Relaxed point defects in Al2SnO5 (Cmcm)

Each is one defect in a periodic cell, named by the atoms that it adds and removes. Nearby atoms may have rearranged, and its site needn't be the most stable one. Unless it was free, the lattice is the bulk crystal's, which may come from another functional.

One interstitial Sn atom (Al20O50Sn11, charge +3, atomic moments summing to 0.9 μB), loosely relaxed in r2SCAN:
81
Lattice="0 -9.5711 0 0 0 10.0583 -9.092 -4.7855 0" pbc="T T T"
Al -0.052 -8.28 0.485
Al -7.348 -8.208 0.485
Al -3.585 -8.223 0.463
Al -1.791 -3.497 0.478
Al -5.465 -3.437 0.497
O -1.839 -7.736 0.6
O -0.013 -2.95 0.59
O -7.309 -12.54 0.656
O -3.621 -2.97 0.656
O -5.453 -7.98 0.908
O -5.458 -5.186 0.996
O -1.818 -5.199 1.067
O -0.032 -0.412 1.069
O -7.277 -9.983 1.173
O -3.65 -9.984 1.165
O -5.467 -12.307 2.503
Sn -7.382 -11.549 2.508
Sn -5.467 -9.38 2.501
O -0.103 -7.535 2.506
O -7.281 -7.358 2.462
O -3.65 -7.359 2.53
Sn -1.827 -6.524 2.505
Sn -5.465 -6.384 2.505
O -1.736 -2.747 2.517
Sn -3.55 -1.978 2.505
Sn -0.011 -1.736 2.505
O -7.28 -9.985 3.848
O -3.657 -9.982 3.839
O -1.812 -5.199 3.941
O -0.016 -0.414 3.944
O -5.474 -5.187 4.015
O -5.48 -7.978 4.096
O -7.308 -12.541 4.357
O -9.088 -7.737 4.412
O -1.832 -7.737 4.42
O -3.626 -2.97 4.356
Al -0.049 -8.282 4.529
Al -3.586 -8.212 4.529
Al -1.787 -3.494 4.522
Al -5.466 -3.438 4.516
Al -7.345 -8.228 4.553
O -5.467 -11.349 5.618
Al -7.296 -10.874 5.568
Al -3.636 -10.871 5.562
O -3.734 -6.628 5.644
Al -1.833 -6.081 5.573
Al -0.001 -1.296 5.576
O -7.2 -6.633 5.652
O -0.007 -6.588 5.693
Al -5.468 -5.95 5.708
O -1.829 -1.802 5.685
O -9.072 -13.939 6.144
O -7.253 -9.16 6.113
O -3.681 -9.153 6.094
O -1.854 -4.365 6.138
O -5.467 -4.265 6.164
Sn -5.466 -12.445 7.535
O -7.285 -11.62 7.538
Sn -7.27 -7.807 7.544
Sn -3.663 -7.808 7.528
Sn -0.011 -7.762 7.536
O -9.067 -6.903 7.534
O -1.866 -6.904 7.532
O -5.466 -6.841 7.537
Sn -1.83 -2.975 7.531
O -3.648 -2.049 7.529
O -9.077 -13.937 8.928
O -1.862 -4.368 8.922
O -5.465 -4.263 8.907
O -7.255 -9.152 8.979
O -3.675 -9.158 8.96
O -7.2 -6.626 9.426
O -3.729 -6.631 9.419
O -0.011 -6.587 9.38
Al -5.463 -5.95 9.362
O -1.834 -1.802 9.373
O -5.465 -11.348 9.453
Al -7.298 -10.869 9.508
Al -3.635 -10.872 9.503
Al -1.837 -6.081 9.494
Al -0.009 -1.295 9.496

One interstitial Sn atom (Al20O50Sn11, charge +1, atomic moments summing to 0.8 μB), loosely relaxed in r2SCAN:
81
Lattice="0 -9.5711 0 0 0 10.0583 -9.092 -4.7855 0" pbc="T T T"
Al -0.071 -8.231 0.405
Al -5.383 -3.444 0.403
O -7.274 -12.601 0.508
Al -7.273 -8.296 0.494
Al -3.623 -8.272 0.487
Al -1.833 -3.487 0.486
O -5.449 -7.761 0.614
O -1.832 -7.732 0.599
O -0.008 -2.978 0.615
O -3.622 -2.944 0.599
O -7.272 -10.028 1.012
O -3.617 -9.982 1.059
O -5.359 -5.182 1.081
O -1.834 -5.196 1.058
O -0.081 -0.403 1.086
O -5.441 -12.169 2.495
Sn -7.274 -11.284 2.49
Sn -3.613 -11.325 2.487
O -7.278 -7.743 2.492
O -3.614 -7.495 2.477
O -0.018 -7.384 2.501
Sn -5.451 -6.717 2.488
Sn -1.845 -6.538 2.488
Sn -7.269 -4.579 2.466
O -1.844 -2.711 2.476
Sn -0.007 -1.938 2.487
O -3.613 -9.98 3.915
O -5.352 -5.186 3.888
O -1.84 -5.194 3.917
O -0.092 -0.408 3.882
O -7.271 -10.023 3.961
O -5.442 -7.762 4.362
O -1.838 -7.731 4.374
O -0.015 -2.979 4.36
O -3.618 -2.944 4.372
O -7.272 -12.59 4.471
Al -7.273 -8.293 4.478
Al -3.622 -8.274 4.495
Al -1.834 -3.489 4.496
Al -0.069 -8.229 4.55
Al -5.386 -3.444 4.556
Al -5.444 -6.09 5.542
Al -0.01 -1.307 5.542
Al -7.274 -10.885 5.594
Al -3.614 -10.861 5.552
O -7.274 -6.59 5.609
Al -1.84 -6.076 5.554
O -5.44 -11.384 5.68
O -3.645 -6.596 5.684
O -0.015 -6.599 5.678
O -1.81 -1.811 5.682
O -7.276 -9.152 6.118
O -3.635 -9.15 6.118
O -0.028 -9.168 6.117
O -5.426 -4.381 6.121
O -1.822 -4.365 6.119
O -7.274 -11.691 7.512
Sn -7.273 -7.776 7.514
Sn -3.646 -7.771 7.518
Sn -0.015 -7.78 7.51
O -9.073 -6.894 7.515
O -5.475 -6.894 7.515
O -1.825 -6.898 7.522
Sn -5.44 -2.991 7.511
Sn -1.809 -2.986 7.519
O -3.628 -2.111 7.523
O -7.276 -9.151 8.913
O -0.03 -9.17 8.903
O -3.639 -9.148 8.92
O -5.428 -4.383 8.9
O -1.818 -4.363 8.92
O -5.446 -11.388 9.353
Al -7.274 -10.883 9.433
O -7.274 -6.588 9.418
O -3.647 -6.595 9.354
O -0.009 -6.603 9.353
O -1.807 -1.809 9.356
Al -3.615 -10.861 9.478
Al -5.446 -6.092 9.486
Al -1.839 -6.077 9.477
Al -0.007 -1.307 9.485

O in place of one Al atom (Al19O51Sn10, charge +1, atomic moments summing to 1.8 μB), loosely relaxed in r2SCAN:
80
Lattice="0 -9.5711 0 0 0 10.0583 -9.092 -4.7855 0" pbc="T T T"
O -0.001 -8.778 0.305
Al -3.716 -8.314 0.545
Al -5.371 -3.531 0.545
O -7.091 -12.404 0.576
Al -7.253 -8.271 0.554
O -1.997 -7.621 0.584
Al -1.836 -3.489 0.553
O -5.458 -7.758 0.675
O -3.63 -2.97 0.671
O 0.001 -2.929 0.674
O -9.087 -5.273 0.924
O -7.352 -9.981 1.103
O -3.609 -10.008 1.103
O -5.477 -5.224 1.101
O -1.74 -5.199 1.103
O -5.47 -12.248 2.539
Sn -7.302 -11.368 2.506
Sn -3.655 -11.358 2.534
O -3.621 -7.461 2.541
O -7.273 -7.43 2.478
Sn -5.437 -6.574 2.534
Sn -1.782 -6.59 2.503
O -1.819 -2.645 2.476
Sn 0.001 -1.837 2.597
O -9.086 -12.215 2.745
O -7.226 -9.999 3.913
O -3.603 -9.981 3.927
O -5.487 -5.195 3.926
O -1.862 -5.217 3.91
O -0.001 -0.408 3.942
O -7.249 -12.548 4.437
O -5.478 -7.757 4.357
O -1.839 -7.763 4.435
O -3.612 -2.972 4.356
O -0.001 -2.996 4.364
Al -9.089 -13.008 4.512
Al -7.261 -8.305 4.5
Al -3.643 -8.262 4.501
Al -5.446 -3.476 4.501
Al -1.831 -3.523 4.5
Al -7.23 -10.9 5.536
Al -1.859 -6.115 5.534
Al -3.625 -10.861 5.555
Al -5.467 -6.076 5.553
Al -0.001 -1.27 5.6
O -9.091 -11.36 5.685
O -5.409 -11.393 5.671
O -7.294 -6.601 5.711
O -3.679 -6.607 5.671
O -1.8 -1.816 5.714
O -7.263 -9.178 6.12
O -3.675 -9.159 6.133
O -5.414 -4.375 6.131
O -1.83 -4.394 6.121
O -9.09 -13.92 6.218
O -7.223 -11.696 7.497
Sn -7.244 -7.81 7.519
Sn -3.657 -7.788 7.53
Sn -0.001 -7.638 7.518
O -1.868 -6.913 7.499
Sn -5.435 -3.004 7.529
Sn -1.849 -3.026 7.521
O -5.458 -6.89 7.563
O -0.001 -2.165 7.6
O -3.636 -2.105 7.571
O -9.089 -14.003 8.991
O -7.236 -9.122 8.966
O -3.668 -9.146 8.958
O -5.429 -4.358 8.959
O -1.859 -4.34 8.966
O 0 -6.462 9.188
O -5.453 -11.333 9.388
O -7.267 -6.603 9.392
O -3.645 -6.549 9.375
Al -9.09 -6.315 9.422
O -1.822 -1.816 9.39
Al -3.62 -10.869 9.513
Al -7.313 -10.841 9.501
Al -5.468 -6.082 9.507
Al -1.784 -6.062 9.5

O in place of one Al atom (Al19O51Sn10, charge -1), loosely relaxed in r2SCAN:
80
Lattice="0 -9.5711 0 0 0 10.0583 -9.092 -4.7855 0" pbc="T T T"
O -9.073 -13.598 0.278
Al -3.68 -8.294 0.476
Al -7.23 -8.249 0.549
Al -5.409 -3.509 0.476
Al -1.862 -3.467 0.548
O -0.001 -2.957 0.642
O -6.988 -12.339 0.699
O -5.402 -7.738 0.682
O -2.097 -7.561 0.696
O -3.688 -2.954 0.683
O -0.019 -0.543 0.91
O -3.684 -9.987 1.087
O -7.332 -9.925 1.148
O -5.409 -5.201 1.087
O -1.761 -5.144 1.145
O -7.261 -7.391 2.428
O -1.829 -2.608 2.43
Sn -7.285 -11.401 2.492
Sn -3.656 -11.332 2.538
Sn -9.09 -6.593 2.539
Sn -1.803 -6.619 2.49
Sn -5.435 -6.545 2.538
O -3.661 -7.417 2.75
O -9.089 -12.17 2.8
O -5.429 -12.201 2.753
O -7.226 -10.021 3.917
O -3.565 -9.975 3.943
O -9.089 -5.176 3.904
O -5.524 -5.189 3.944
O -1.864 -5.237 3.914
O -9.091 -7.807 4.274
O -5.537 -7.756 4.41
O -3.553 -2.971 4.41
Al -9.091 -12.982 4.52
O -7.255 -12.573 4.478
Al -7.29 -8.33 4.503
Al -3.656 -8.238 4.506
O -1.835 -7.788 4.476
Al -5.434 -3.452 4.506
Al -1.8 -3.545 4.5
Al -7.254 -10.937 5.542
Al -1.836 -6.152 5.541
Al 0.001 -1.235 5.539
Al -3.588 -10.877 5.57
Al -5.503 -6.091 5.571
O -5.404 -11.373 5.663
O -7.361 -6.609 5.711
O -3.687 -6.587 5.664
O 0.001 -6.583 5.683
O -1.729 -1.823 5.709
O -7.33 -9.201 6.121
O -3.69 -9.157 6.134
O -5.401 -4.371 6.134
O -1.76 -4.416 6.119
O 0 -9.141 6.201
O -7.247 -11.728 7.432
O -5.507 -6.916 7.45
O -1.844 -6.942 7.434
O -3.583 -2.131 7.448
Sn -7.262 -7.853 7.529
Sn -3.66 -7.748 7.505
Sn -1.831 -3.07 7.528
Sn -5.429 -2.962 7.504
Sn 0 -7.68 7.561
O -0.001 -2.228 7.681
O -0.001 -9.28 8.936
O -3.595 -9.134 8.921
O -5.496 -4.348 8.922
O -7.19 -9.158 8.985
O -1.899 -4.376 8.983
O -9.089 -11.256 9.22
O -5.393 -11.299 9.218
O -3.698 -6.516 9.22
O -7.232 -6.631 9.402
O -1.863 -1.851 9.399
Al -0.003 -1.529 9.431
Al -3.639 -10.844 9.492
Al -5.453 -6.059 9.493
Al -7.273 -10.878 9.601
Al -1.816 -6.097 9.599

O in place of one Al atom (Al19O51Sn10, charge -3), loosely relaxed in r2SCAN:
80
Lattice="0 -9.5711 0 0 0 10.0583 -9.092 -4.7855 0" pbc="T T T"
Al -3.643 -8.251 0.496
Al -5.445 -3.474 0.493
Al -7.281 -8.226 0.584
O -9.089 -7.78 0.62
Al -1.815 -3.436 0.598
O -7.092 -12.386 0.7
O -5.403 -7.723 0.69
O -1.994 -7.598 0.721
O -3.699 -2.951 0.721
O -3.699 -9.956 1.106
O -5.409 -5.179 1.094
O -7.326 -9.928 1.172
O -1.761 -5.137 1.19
O -9.056 -5.2 1.256
Sn -7.295 -11.399 2.507
Sn -3.635 -11.321 2.537
O -7.256 -7.415 2.456
Sn -1.793 -6.612 2.524
Sn -5.459 -6.533 2.531
O -1.826 -2.614 2.464
Sn -9.084 -6.525 2.647
O -5.437 -12.175 2.724
O -3.66 -7.39 2.72
O -9.087 -12.133 2.869
O -7.19 -10.006 3.928
O -3.598 -9.93 3.935
O -1.89 -5.213 3.94
O -5.498 -5.144 3.93
O -9.088 -5.215 4.118
O -9.082 -7.903 4.248
O -5.527 -7.706 4.382
O -3.567 -2.923 4.38
Al -9.082 -12.985 4.521
O -7.237 -12.521 4.5
Al -7.282 -8.31 4.527
Al -3.668 -8.201 4.518
O -1.844 -7.739 4.501
Al -1.8 -3.509 4.541
Al -5.421 -3.415 4.514
Al -5.51 -6.045 5.55
Al -7.219 -10.875 5.568
Al -3.572 -10.835 5.556
Al -1.866 -6.084 5.579
O -5.359 -11.375 5.695
O -9.084 -11.192 5.738
O -3.731 -6.592 5.683
O -1.787 -1.76 5.732
O -7.291 -6.533 5.763
Al -9.089 -5.94 5.877
O -7.02 -9.167 6.135
O -3.69 -9.13 6.145
O -2.063 -4.373 6.145
O -5.387 -4.343 6.142
O -9.054 -13.721 6.158
O -9.083 -7.702 7.006
O -1.874 -6.882 7.428
O -7.212 -11.676 7.47
Sn -3.656 -7.74 7.538
Sn -5.413 -2.95 7.535
Sn -7.243 -7.835 7.589
Sn -0.002 -7.579 7.575
O -5.479 -6.881 7.608
Sn -1.827 -3.043 7.602
O -3.586 -2.085 7.593
O -0.082 -0.959 7.931
O -0.155 -9.242 8.762
O -3.599 -9.131 8.946
O -5.484 -4.347 8.938
O -7.129 -9.155 9.029
O -1.958 -4.367 9.039
O -0.004 -6.394 9.23
O -5.413 -11.327 9.319
O -3.658 -6.542 9.326
Al -3.632 -10.849 9.528
O -7.267 -6.606 9.457
Al -5.457 -6.073 9.512
O -1.849 -1.839 9.519
Al -7.278 -10.869 9.632
Al -1.807 -6.075 9.656
Al -0.01 -1.243 9.787

O in place of one Al atom (Al19O51Sn10, charge -5), loosely relaxed in r2SCAN:
80
Lattice="0 -9.5711 0 0 0 10.0583 -9.092 -4.7855 0" pbc="T T T"
Al -7.245 -8.298 0.541
Al -1.847 -3.512 0.543
O -7.135 -12.367 0.556
Al -3.571 -8.298 0.555
O -9.091 -7.799 0.6
O -5.318 -7.682 0.631
O -1.955 -7.582 0.56
Al -5.521 -3.517 0.56
O -3.78 -2.894 0.631
O -6.701 -9.934 1.013
O -2.392 -5.147 1.016
O -3.595 -9.997 1.117
O -5.499 -5.215 1.118
O -9.083 -5.27 1.259
O -0.001 -5.352 1.845
Sn -7.526 -11.27 2.313
Sn -1.567 -6.484 2.315
O -1.884 -2.724 2.447
Sn -3.735 -11.412 2.512
O -7.207 -7.515 2.453
Sn -5.358 -6.627 2.513
O -5.572 -12.252 2.643
O -3.522 -7.466 2.643
Sn -9.091 -6.665 2.559
O 0 -7.668 2.897
O -7.127 -10.12 3.92
O -3.604 -10.037 3.919
O -5.488 -5.252 3.92
O -1.964 -5.332 3.921
O 0.001 -0.548 4.022
O -5.45 -7.828 4.34
O -0.001 -3.16 4.27
O -3.642 -3.042 4.337
Al -7.251 -8.405 4.445
Al -1.842 -3.618 4.448
Al -3.583 -8.29 4.47
Al -5.509 -3.504 4.47
O -7.257 -12.677 4.635
Al 0 -8.328 4.561
O -1.835 -7.89 4.633
Al -7.283 -11.019 5.537
Al -3.614 -10.928 5.543
Al -1.81 -6.232 5.537
Al -5.478 -6.142 5.544
O -7.281 -6.671 5.61
O -1.811 -1.887 5.609
Al -0.001 -1.322 5.632
O -5.397 -11.425 5.681
O -3.695 -6.639 5.681
O 0 -6.585 5.709
O -7.246 -9.241 6.102
O -3.726 -9.219 6.133
O -1.847 -4.455 6.103
O -5.364 -4.433 6.134
O 0 -9.186 6.185
O -0.001 -2.261 7.314
O -5.524 -6.97 7.436
O -3.566 -2.185 7.436
O -7.255 -11.787 7.457
Sn -7.3 -7.847 7.502
Sn -3.662 -7.795 7.5
O -1.838 -6.997 7.457
Sn -1.793 -3.063 7.504
Sn -5.427 -3.008 7.501
Sn -0.002 -7.836 7.676
O -0.013 -9.399 8.769
O -7.284 -9.151 8.939
O -1.809 -4.366 8.941
O -3.596 -9.14 8.96
O -5.492 -4.354 8.961
O -5.384 -11.261 9.112
O -3.708 -6.484 9.12
O 0 -6.383 9.145
O -7.253 -6.645 9.405
O -1.841 -1.862 9.412
Al -7.231 -10.883 9.494
Al -3.636 -10.862 9.522
Al -5.458 -6.077 9.522
Al -1.859 -6.097 9.498
Al -0.001 -1.211 9.747

O in place of one Al atom (Al19O51Sn10, charge +2, atomic moments summing to 0.9 μB), loosely relaxed in r2SCAN:
80
Lattice="0 -9.5711 0 0 0 10.0583 -9.092 -4.7855 0" pbc="T T T"
O -0.069 -8.798 0.258
O -7.026 -12.4 0.488
O -2.053 -7.627 0.474
Al -7.26 -8.265 0.577
Al -3.749 -8.348 0.588
Al -5.344 -3.56 0.59
Al -1.828 -3.484 0.575
O -5.468 -7.758 0.666
O -9.09 -7.683 0.696
O -3.623 -2.972 0.664
O -0.024 -0.416 0.904
O -7.4 -9.978 1.097
O -3.595 -10.029 1.114
O -5.488 -5.241 1.115
O -1.698 -5.2 1.092
O -5.473 -12.266 2.519
Sn -7.303 -11.372 2.485
Sn -3.661 -11.369 2.549
O -3.613 -7.483 2.507
O -7.268 -7.438 2.482
Sn -5.425 -6.584 2.548
Sn -1.784 -6.586 2.487
O -1.822 -2.658 2.483
Sn -0.001 -1.882 2.635
O -9.089 -12.232 2.697
O -7.212 -10.003 3.902
O -3.608 -9.979 3.926
O -9.09 -5.206 3.942
O -5.475 -5.193 3.924
O -1.875 -5.216 3.902
O -7.252 -12.548 4.422
O -9.091 -7.793 4.398
O -5.47 -7.762 4.351
O -1.836 -7.761 4.42
O -3.616 -2.975 4.355
Al -9.089 -13.007 4.489
Al -7.248 -8.319 4.512
Al -3.635 -8.269 4.511
Al -5.452 -3.482 4.508
Al -1.84 -3.533 4.511
Al -7.215 -10.901 5.527
Al -3.634 -10.859 5.54
Al -5.453 -6.073 5.536
Al -1.872 -6.112 5.527
Al -9.089 -6.057 5.614
O -5.4 -11.407 5.677
O -9.091 -11.344 5.664
O -7.272 -6.604 5.726
O -3.686 -6.623 5.679
O -1.813 -1.816 5.728
O -7.23 -9.185 6.127
O -3.66 -9.17 6.138
O -5.428 -4.386 6.135
O -1.855 -4.396 6.128
O -9.085 -13.917 6.214
Sn -9.088 -12.386 7.476
O -7.21 -11.681 7.491
Sn -7.225 -7.804 7.514
Sn -3.649 -7.811 7.541
O -1.877 -6.893 7.494
Sn -5.439 -3.028 7.537
Sn -1.861 -3.015 7.515
O -9.088 -6.951 7.597
O -5.434 -6.89 7.65
O -3.655 -2.105 7.65
O -3.74 -9.153 8.981
O -0.039 -9.208 8.986
O -7.265 -9.091 8.98
O -5.349 -4.365 8.981
O -1.821 -4.306 8.977
O -9.089 -11.24 9.158
O -5.492 -11.302 9.405
O -7.283 -6.559 9.407
O -3.595 -6.524 9.41
Al -9.089 -6.345 9.407
O -1.806 -1.783 9.402
Al -3.608 -10.878 9.518
Al -7.341 -10.814 9.478
Al -5.475 -6.09 9.52
Al -1.75 -6.029 9.469

O in place of one Al atom (Al19O51Sn10, charge -2, atomic moments summing to 0.9 μB), loosely relaxed in r2SCAN:
80
Lattice="0 -9.5711 0 0 0 10.0583 -9.092 -4.7855 0" pbc="T T T"
Al -7.247 -8.289 0.549
Al -3.652 -8.278 0.498
Al -5.419 -3.493 0.486
O -9.07 -7.862 0.611
Al -1.81 -3.484 0.565
O -7.076 -12.42 0.668
O -5.411 -7.752 0.705
O -2.006 -7.61 0.702
O -3.652 -2.965 0.705
O -7.286 -9.975 1.124
O -3.645 -9.988 1.095
O -5.395 -5.205 1.096
O -1.775 -5.168 1.164
O -0.002 -0.493 1.178
Sn -7.288 -11.437 2.467
Sn -3.619 -11.345 2.534
O -7.269 -7.46 2.508
Sn -5.458 -6.563 2.535
Sn -1.785 -6.644 2.507
O -1.802 -2.663 2.514
Sn -9.078 -6.524 2.622
O -5.422 -12.21 2.701
O -3.657 -7.423 2.705
O -9.077 -12.149 2.872
O -7.195 -10.034 3.893
O -3.588 -9.97 3.94
O -5.513 -5.186 3.935
O -1.878 -5.232 3.917
O -9.072 -5.179 4.06
O -9.078 -7.808 4.334
O -5.517 -7.76 4.398
O -3.573 -2.962 4.408
O -7.223 -12.559 4.504
Al -7.281 -8.326 4.46
Al -3.658 -8.231 4.506
O -1.843 -7.768 4.491
Al -5.423 -3.453 4.504
Al -1.793 -3.519 4.478
Al -9.077 -12.985 4.552
Al -7.22 -10.907 5.525
Al -1.865 -6.112 5.547
Al -3.579 -10.862 5.571
Al -5.5 -6.076 5.564
O -5.384 -11.362 5.702
O -9.069 -11.311 5.68
O -7.302 -6.569 5.736
O -3.717 -6.583 5.651
Al -9.081 -6.008 5.69
O -1.767 -1.785 5.717
O -7.276 -9.175 6.107
O -3.676 -9.144 6.14
O -5.38 -4.36 6.137
O -1.798 -4.371 6.115
O -9.081 -13.846 6.242
O -1.888 -6.831 7.362
O -7.222 -11.699 7.502
Sn -7.268 -7.829 7.543
Sn -3.651 -7.747 7.522
Sn -0.025 -7.558 7.528
O -9.078 -6.97 7.53
O -5.488 -6.906 7.53
Sn -5.412 -2.971 7.529
O -3.571 -2.121 7.529
Sn -1.792 -3.045 7.561
O -8.795 -14.178 8.85
O -1.018 -9.003 8.823
O -3.665 -9.14 8.934
O -5.459 -4.372 8.931
O -7.148 -9.175 8.966
O -1.928 -4.383 8.991
O -0.01 -6.412 9.2
O -5.376 -11.36 9.303
O -3.669 -6.563 9.3
O -7.24 -6.647 9.443
O -1.799 -1.861 9.444
Al -3.605 -10.859 9.51
Al -5.449 -6.083 9.515
Al -7.268 -10.913 9.572
Al -1.808 -6.094 9.629
Al -9.051 -6.216 9.764

O in place of one Al atom (Al19O51Sn10, charge -4, atomic moments summing to 0.8 μB), relaxed in r2SCAN:
80
Lattice="0 -9.5711 0 0 0 10.0583 -9.092 -4.7855 0" pbc="T T T"
Al -7.246 -8.285 0.501
Al -3.605 -8.303 0.529
Al -5.488 -3.521 0.525
Al -1.844 -3.496 0.506
O -7.122 -12.397 0.577
O -9.09 -7.89 0.632
O -5.368 -7.714 0.62
O -1.968 -7.61 0.593
O -3.729 -2.931 0.624
O -6.894 -9.957 1.013
O -2.175 -5.17 1.026
O -3.642 -10.009 1.097
O -5.45 -5.224 1.096
O -9.08 -5.305 1.239
O -0.009 -5.225 2.256
Sn -7.437 -11.354 2.356
Sn -1.655 -6.577 2.381
Sn -3.701 -11.404 2.508
O -7.212 -7.519 2.476
Sn -5.396 -6.618 2.508
O -1.881 -2.726 2.469
O -5.526 -12.264 2.62
O -3.577 -7.48 2.617
Sn 0 -1.894 2.559
O -9.083 -12.424 2.84
O -7.101 -10.113 3.903
O -3.615 -10.03 3.915
O -2.016 -5.323 3.912
O -5.481 -5.245 3.916
O -9.091 -5.316 4.002
O -0.002 -3.142 4.287
Al -7.256 -8.391 4.431
O -5.457 -7.812 4.36
Al -1.84 -3.605 4.436
O -3.639 -3.024 4.356
Al -9.088 -13.105 4.534
O -7.248 -12.642 4.549
Al -3.611 -8.291 4.471
O -1.843 -7.849 4.524
Al -5.485 -3.506 4.472
Al -7.278 -10.998 5.531
Al -3.613 -10.922 5.543
Al -1.819 -6.209 5.533
Al -5.477 -6.138 5.544
O -7.285 -6.655 5.623
O -1.809 -1.872 5.618
Al -0.003 -1.307 5.622
O -5.405 -11.418 5.69
O -3.686 -6.638 5.69
O -0.003 -6.591 5.67
O -7.268 -9.233 6.081
O -3.695 -9.207 6.125
O -5.386 -4.423 6.126
O -1.824 -4.446 6.086
O -0.007 -9.161 6.16
O -0.002 -2.238 7.343
O -7.259 -11.768 7.461
Sn -7.3 -7.844 7.482
Sn -3.661 -7.793 7.505
O -5.519 -6.958 7.458
O -1.834 -6.981 7.458
Sn -1.791 -3.062 7.489
Sn -5.427 -3.007 7.502
O -3.568 -2.171 7.457
Sn -0.002 -7.821 7.662
O -0.011 -9.362 8.769
O -7.224 -9.158 8.908
O -3.596 -9.155 8.943
O -5.491 -4.371 8.94
O -1.872 -4.374 8.916
O -5.388 -11.302 9.161
O -3.699 -6.52 9.171
O 0.001 -6.376 9.19
O -7.279 -6.647 9.409
O -1.812 -1.865 9.418
Al -7.241 -10.897 9.487
Al -3.623 -10.877 9.503
Al -5.467 -6.093 9.502
Al -1.843 -6.112 9.501
Al -9.09 -5.983 9.708

O in place of one Sn atom (Al20O51Sn9, charge +2, atomic moments summing to 1.7 μB), loosely relaxed in r2SCAN:
80
Lattice="0 -9.5711 0 0 0 10.0583 -9.092 -4.7855 0" pbc="T T T"
Al -3.646 -8.28 0.545
Al -0.008 -8.11 0.547
O -0.005 -3.043 0.521
Al -7.269 -8.292 0.598
Al -5.463 -3.497 0.55
Al -1.836 -3.504 0.587
O -7.281 -12.566 0.68
O -5.475 -7.775 0.667
O -1.825 -7.78 0.68
O -3.634 -2.991 0.672
O -7.273 -10.018 1.087
O -3.624 -10.001 1.095
O -5.488 -5.216 1.1
O -1.831 -5.23 1.082
O -0.004 -0.386 1.342
O -5.433 -12.241 2.514
Sn -7.242 -11.359 2.516
Sn -3.601 -11.36 2.509
O -7.298 -7.61 2.512
O -3.676 -7.453 2.514
O -0.007 -7.409 2.515
Sn -5.512 -6.58 2.511
Sn -1.865 -6.572 2.511
O -1.808 -2.823 2.509
O -0.013 -1.083 2.508
O -0.001 -0.387 3.665
O -7.276 -10.018 3.943
O -3.619 -9.999 3.921
O -5.488 -5.215 3.923
O -1.831 -5.23 3.94
O -7.28 -12.567 4.349
O -1.827 -7.779 4.345
O -3.629 -2.99 4.348
Al -7.273 -8.291 4.429
O -5.477 -7.776 4.354
Al -1.835 -3.505 4.434
Al -3.647 -8.278 4.472
Al -0.008 -8.107 4.475
Al -5.459 -3.495 4.471
O -0.008 -3.036 4.508
Al -7.272 -10.884 5.577
Al -3.642 -10.861 5.56
Al -5.465 -6.077 5.562
Al -1.833 -6.098 5.572
Al -0.008 -1.407 5.634
O -5.456 -11.393 5.689
O -7.286 -6.592 5.678
O -3.647 -6.609 5.686
O -0.008 -6.626 5.682
O -1.824 -1.808 5.676
O -0.009 -9.208 5.979
O -7.313 -9.148 6.116
O -3.662 -9.149 6.118
O -5.439 -4.363 6.117
O -1.797 -4.365 6.114
O -7.312 -11.755 7.53
Sn -0.014 -7.902 7.538
Sn -7.262 -7.789 7.543
Sn -3.647 -7.793 7.54
O -1.797 -6.964 7.541
O -5.464 -6.896 7.547
Sn -5.453 -3.008 7.541
Sn -1.845 -3.006 7.541
O -0.01 -2.112 7.541
O -3.64 -2.109 7.553
O -3.658 -9.151 8.96
O -7.313 -9.148 8.97
O -5.446 -4.365 8.963
O -1.791 -4.366 8.967
O -0.008 -9.207 9.096
O -5.466 -11.393 9.392
O -7.288 -6.593 9.408
O -3.644 -6.61 9.396
O -0.005 -6.627 9.398
O -1.819 -1.813 9.417
Al -7.274 -10.88 9.513
Al -3.644 -10.865 9.512
Al -5.465 -6.08 9.518
Al -1.832 -6.098 9.509
Al -0.008 -1.404 9.459

O in place of one Sn atom (Al20O51Sn9, charge -2), loosely relaxed in r2SCAN:
80
Lattice="0 -9.5711 0 0 0 10.0583 -9.092 -4.7855 0" pbc="T T T"
Al -3.661 -8.292 0.539
Al -5.42 -3.499 0.527
O -0.009 -3.02 0.463
Al -9.08 -12.979 0.564
O -5.451 -7.747 0.593
O -3.632 -2.965 0.578
O -7.241 -12.545 0.668
Al -7.346 -8.242 0.653
O -1.827 -7.809 0.694
Al -1.751 -3.489 0.654
O -7.28 -10.012 1.09
O -3.672 -10.008 1.109
O -1.799 -5.261 1.082
O -5.407 -5.211 1.106
O -8.955 -5.106 1.313
O -9.072 -12.17 2.513
O -5.397 -12.239 2.514
Sn -7.214 -11.357 2.512
Sn -3.534 -11.397 2.513
O -7.244 -7.612 2.513
O -3.691 -7.45 2.516
Sn -5.558 -6.597 2.513
Sn -1.855 -6.602 2.511
O -1.9 -2.924 2.513
O -0.671 -0.547 2.511
O -8.959 -5.105 3.715
O -7.281 -10.011 3.933
O -3.67 -10.008 3.917
O -1.797 -5.261 3.942
O -5.409 -5.211 3.92
O -1.827 -7.805 4.335
O -7.241 -12.544 4.358
Al -7.346 -8.241 4.372
O -5.452 -7.746 4.433
Al -1.751 -3.491 4.369
O -3.631 -2.964 4.449
Al -9.08 -12.976 4.463
Al -3.661 -8.291 4.486
Al -5.42 -3.498 4.498
O -0.009 -3.018 4.561
Al -9.089 -6.196 5.437
Al -5.457 -6.114 5.548
Al -7.264 -10.852 5.567
Al -3.623 -10.9 5.552
Al -1.813 -6.073 5.583
O -9.089 -11.424 5.677
O -5.465 -11.386 5.722
O -7.264 -6.552 5.682
O -3.608 -6.611 5.713
O -1.816 -1.747 5.693
O -9.063 -14.003 6.014
O -3.635 -9.17 6.126
O -7.243 -9.146 6.119
O -5.453 -4.385 6.132
O -1.849 -4.363 6.122
Sn -9.082 -12.719 7.543
O -7.306 -11.767 7.545
Sn -7.279 -7.788 7.542
Sn -3.642 -7.804 7.542
O -1.776 -6.991 7.541
O -5.452 -6.921 7.542
Sn -5.44 -3.01 7.542
Sn -1.798 -2.996 7.541
O -3.626 -2.137 7.541
O -9.084 -6.92 7.551
O -3.634 -9.171 8.958
O -7.241 -9.147 8.964
O -5.451 -4.386 8.952
O -1.85 -4.363 8.96
O -9.065 -14.004 9.07
O -5.465 -11.387 9.361
O -7.261 -6.552 9.403
O -3.607 -6.613 9.37
O 0 -6.64 9.408
O -1.819 -1.749 9.395
Al -7.264 -10.853 9.514
Al -3.625 -10.901 9.532
Al -5.456 -6.115 9.537
Al -1.813 -6.071 9.499
Al -9.089 -6.202 9.636
